Relaxed structures: P-4m2 AlInAs2(112) [zincblende (110)] on Fm-3m BaTe(100)

3 cells of AlInAs2(112) on 6 of BaTe(100), with [20-1] along [011]; the film is strained by +3.7% and −2.3% in the plane and −0.5% along its normal. The learned potential PET-MAD placed the film on the substrate, for up to three pairs of terminations. DFT then relaxed up to 6 Å on each side of the interface, with the rest of the substrate held and the rest of the film rigid, and the same atoms of each slab alone.

The interface (33 Al, 66 As, 36 Ba, 33 In and 36 Te atoms), relaxed in r2SCAN+rVV10:
204
Lattice="9.9285 0 0 0 14.8927 0 0 0 56" pbc="T T F"
Te 0.005 0.005 7.137
Te 4.969 0.005 7.137
Te 0.005 4.969 7.137
Te 4.969 4.969 7.137
Te 0.005 9.933 7.137
Te 4.969 9.933 7.137
Ba 2.488 2.485 7.216
Ba 7.453 2.485 7.216
Ba 2.488 7.449 7.216
Ba 7.453 7.449 7.216
Ba 2.488 12.414 7.216
Ba 7.453 12.414 7.216
Ba 0.006 0.006 10.617
Ba 4.971 0.006 10.617
Te 2.486 2.488 10.638
Te 7.45 2.488 10.638
Ba 0.006 4.97 10.617
Ba 4.971 4.97 10.617
Te 2.486 7.453 10.638
Te 7.45 7.453 10.638
Ba 0.006 9.934 10.617
Ba 4.971 9.934 10.617
Te 2.486 12.417 10.638
Te 7.45 12.417 10.638
Te 0 0 14.139
Te 4.964 0 14.139
Ba 2.482 2.482 14.139
Ba 7.446 2.482 14.139
Te 0 4.964 14.139
Te 4.964 4.964 14.139
Ba 2.482 7.446 14.139
Ba 7.446 7.446 14.139
Te 0 9.928 14.139
Te 4.964 9.928 14.139
Ba 2.482 12.411 14.139
Ba 7.446 12.411 14.139
Ba 0 0 17.65
Ba 4.964 0 17.65
Te 2.482 2.482 17.65
Te 7.446 2.482 17.65
Ba 0 4.964 17.65
Ba 4.964 4.964 17.65
Te 2.482 7.446 17.65
Te 7.446 7.446 17.65
Ba 0 9.928 17.65
Ba 4.964 9.928 17.65
Te 2.482 12.411 17.65
Te 7.446 12.411 17.65
Ba 2.494 2.504 21.105
Ba 7.421 2.454 21.149
Te 9.881 4.958 21.112
Ba 2.482 7.431 21.109
Ba 7.457 12.416 21.133
Te 4.906 14.84 21.118
Te 5.01 4.994 21.158
Ba 7.456 7.45 21.182
Te 9.925 9.923 21.221
Ba 2.446 12.389 21.17
Te 0.037 14.888 21.22
Te 4.957 9.934 21.273
Te 2.478 7.381 24.442
Te 2.531 2.536 24.49
Te 7.442 12.45 24.487
Te 7.325 2.444 24.573
Ba 0.037 4.888 24.551
Ba 4.974 14.873 24.57
Ba 4.921 4.974 24.7
Ba 9.901 0.14 24.754
Ba 0.003 9.922 24.8
Ba 4.924 9.932 24.779
Te 7.58 7.435 25.033
Te 2.381 12.44 25.264
As 8.98 4.033 27.654
As 2.32 9.049 27.654
As 5.591 13.867 27.714
As 8.743 11.343 27.835
As 1.948 1.398 27.895
As 5.221 6.371 27.914
In 7.844 6.454 27.867
In 1.471 11.532 27.975
In 4.479 1.233 28.424
Al 7.881 13.534 28.393
Al 1.282 3.681 28.476
Al 4.496 8.599 28.533
In 8.105 2.834 29.839
In 1.455 7.829 29.846
As 8.922 0.285 29.879
As 5.698 10.219 29.898
Al 8.182 10.232 29.946
In 4.747 12.708 29.945
Al 1.446 0.315 30.036
As 2.321 5.289 29.956
Al 4.757 5.275 30.025
As 8.777 7.819 29.966
As 5.504 2.893 30.12
As 2.163 12.838 30.124
As 2.314 1.549 31.998
As 5.643 6.501 31.984
Al 8.098 6.531 32.01
As 8.933 11.454 31.974
Al 4.769 1.542 32.087
In 1.422 4.044 32.092
As 8.751 4.098 32.095
In 4.765 9.005 32.072
As 2.154 9.058 32.106
Al 1.453 11.464 32.063
As 5.471 14.029 32.125
In 8.071 13.961 32.074
As 5.623 2.768 34.035
As 8.933 7.732 34.035
As 2.314 12.696 34.035
In 1.463 0.312 34.129
Al 8.07 2.815 34.111
In 4.772 5.276 34.129
Al 1.451 7.779 34.111
In 8.082 10.24 34.129
Al 4.761 12.744 34.111
As 8.792 0.412 34.206
As 2.173 5.376 34.206
As 5.483 10.34 34.206
As 8.921 4.018 36.101
As 2.302 8.982 36.101
As 5.611 13.946 36.101
In 4.76 1.562 36.196
Al 1.439 4.065 36.177
In 8.07 6.526 36.196
Al 4.748 9.03 36.177
In 1.451 11.49 36.196
Al 8.058 13.994 36.177
As 2.161 1.662 36.272
As 5.47 6.626 36.272
As 8.78 11.59 36.272
As 8.908 0.304 38.167
Al 1.427 0.351 38.243
As 2.289 5.268 38.167
Al 4.736 5.316 38.243
As 5.599 10.232 38.167
Al 8.046 10.28 38.243
In 8.057 2.812 38.262
As 5.458 2.912 38.338
In 1.438 7.776 38.262
As 8.768 7.876 38.338
In 4.748 12.741 38.262
As 2.149 12.841 38.338
As 2.277 1.554 40.233
As 5.587 6.518 40.233
As 8.896 11.483 40.233
Al 4.724 1.602 40.309
In 1.426 4.062 40.328
Al 8.033 6.566 40.309
In 4.736 9.027 40.328
Al 1.414 11.53 40.309
In 8.045 13.991 40.328
As 8.755 4.162 40.404
As 2.136 9.127 40.404
As 5.446 14.091 40.404
As 5.574 2.804 42.299
As 8.884 7.769 42.299
As 2.265 12.733 42.299
In 1.414 0.349 42.394
Al 8.021 2.852 42.376
In 4.723 5.313 42.394
Al 1.402 7.816 42.376
In 8.033 10.277 42.394
Al 4.711 12.78 42.376
As 8.743 0.449 42.47
As 2.124 5.413 42.47
As 5.434 10.377 42.47
In 4.717 1.572 44.437
As 8.854 4.02 44.388
Al 1.38 4.093 44.417
In 8.026 6.536 44.437
As 2.235 8.984 44.388
Al 4.689 9.057 44.417
In 1.407 11.5 44.437
As 5.545 13.948 44.388
Al 7.999 14.021 44.417
As 2.11 1.684 44.548
As 5.42 6.649 44.548
As 8.729 11.613 44.548
As 8.864 0.36 46.392
As 2.245 5.324 46.392
As 5.554 10.288 46.392
Al 1.378 0.394 46.565
In 8.001 2.872 46.635
As 5.401 2.954 46.593
Al 4.688 5.358 46.565
In 1.382 7.837 46.635
As 8.71 7.918 46.593
Al 7.997 10.322 46.565
In 4.692 12.801 46.635
As 2.091 12.882 46.593
Al 4.418 1.292 48.077
In 1.169 3.726 48.124
Al 7.727 6.257 48.077
In 4.479 8.691 48.124
Al 1.108 11.221 48.077
In 7.788 13.655 48.124
As 2.091 1.359 48.714
As 5.401 6.323 48.714
As 8.71 11.287 48.714
As 8.655 4.153 48.874
As 2.036 9.117 48.874
As 5.346 14.082 48.874

The strained slab of P-4m2 AlInAs2(112) [zincblende (110)] alone (33 Al, 66 As and 33 In atoms), relaxed in r2SCAN+rVV10:
132
Lattice="9.9285 0 0 0 14.8927 0 0 0 34.56" pbc="T T F"
As 8.913 3.938 6.644
As 2.294 8.902 6.644
As 5.603 13.867 6.644
As 1.996 1.432 6.826
As 5.305 6.396 6.826
As 8.615 11.361 6.826
In 4.516 1.22 7.399
In 7.825 6.184 7.399
In 1.206 11.148 7.399
Al 1.231 3.653 7.479
Al 4.541 8.617 7.48
Al 7.85 13.581 7.48
In 8.088 2.813 8.903
In 1.47 7.778 8.903
In 4.779 12.742 8.903
Al 1.448 0.328 8.963
As 8.928 0.291 8.957
As 2.309 5.256 8.957
Al 4.757 5.293 8.963
As 5.619 10.22 8.957
Al 8.067 10.257 8.963
As 5.488 2.897 9.134
As 8.797 7.862 9.134
As 2.179 12.826 9.134
As 2.299 1.516 10.993
As 5.609 6.48 10.993
As 8.918 11.444 10.992
Al 4.756 1.554 11.105
In 1.437 4.024 11.124
As 8.758 4.101 11.141
Al 8.065 6.518 11.105
In 4.746 8.989 11.124
As 2.139 9.066 11.141
Al 1.446 11.482 11.105
As 5.449 14.03 11.141
In 8.056 13.953 11.124
As 5.605 2.774 13.069
Al 8.051 2.822 13.146
As 8.914 7.738 13.069
Al 1.432 7.786 13.146
As 2.295 12.703 13.069
Al 4.742 12.75 13.146
In 1.444 0.318 13.164
As 8.773 0.418 13.24
In 4.754 5.283 13.164
As 2.155 5.382 13.24
In 8.063 10.247 13.164
As 5.464 10.347 13.24
As 8.902 4.024 15.135
As 2.283 8.989 15.135
As 5.592 13.953 15.135
In 4.741 1.569 15.23
Al 1.42 4.072 15.212
In 8.051 6.533 15.23
Al 4.729 9.036 15.212
In 1.432 11.497 15.23
Al 8.039 14.001 15.212
As 2.142 1.669 15.306
As 5.452 6.633 15.306
As 8.761 11.597 15.306
As 8.889 0.31 17.202
As 2.271 5.275 17.202
As 5.58 10.239 17.202
Al 1.408 0.358 17.278
In 8.039 2.819 17.297
Al 4.717 5.322 17.278
In 1.42 7.783 17.297
Al 8.027 10.287 17.278
In 4.729 12.747 17.297
As 5.439 2.919 17.373
As 8.749 7.883 17.373
As 2.13 12.847 17.373
As 2.258 1.561 19.268
Al 4.705 1.608 19.344
As 5.568 6.525 19.268
Al 8.014 6.573 19.344
Al 1.395 11.537 19.344
As 8.877 11.489 19.268
In 1.407 4.069 19.363
As 8.737 4.169 19.439
In 4.717 9.033 19.363
As 2.118 9.133 19.439
In 8.026 13.998 19.363
As 5.427 14.098 19.439
As 5.556 2.811 21.334
As 8.865 7.775 21.334
As 2.246 12.739 21.334
In 1.395 0.355 21.429
Al 8.002 2.859 21.41
In 4.705 5.319 21.429
Al 1.383 7.823 21.41
In 8.014 10.284 21.429
Al 4.693 12.787 21.41
As 8.724 0.455 21.505
As 2.105 5.419 21.505
As 5.415 10.384 21.505
As 8.835 4.026 23.423
As 2.216 8.99 23.423
As 5.526 13.955 23.423
In 4.698 1.578 23.471
Al 1.361 4.1 23.451
In 8.008 6.543 23.471
Al 4.671 9.064 23.451
In 1.389 11.507 23.471
Al 7.98 14.028 23.451
As 2.092 1.691 23.583
As 5.401 6.655 23.583
As 8.71 11.619 23.583
As 8.845 0.366 25.427
As 2.226 5.331 25.427
As 5.535 10.295 25.427
Al 1.359 0.401 25.6
As 5.382 2.96 25.628
Al 4.669 5.365 25.6
As 8.691 7.924 25.628
Al 7.978 10.329 25.6
As 2.072 12.889 25.628
In 7.982 2.879 25.67
In 1.363 7.843 25.67
In 4.673 12.807 25.67
Al 4.399 1.299 27.111
Al 7.708 6.263 27.111
Al 1.089 11.228 27.111
In 1.151 3.733 27.159
In 4.46 8.697 27.159
In 7.769 13.661 27.159
As 2.072 1.366 27.749
As 5.382 6.33 27.749
As 8.691 11.294 27.749
As 8.636 4.16 27.909
As 2.017 9.124 27.909
As 5.327 14.088 27.909
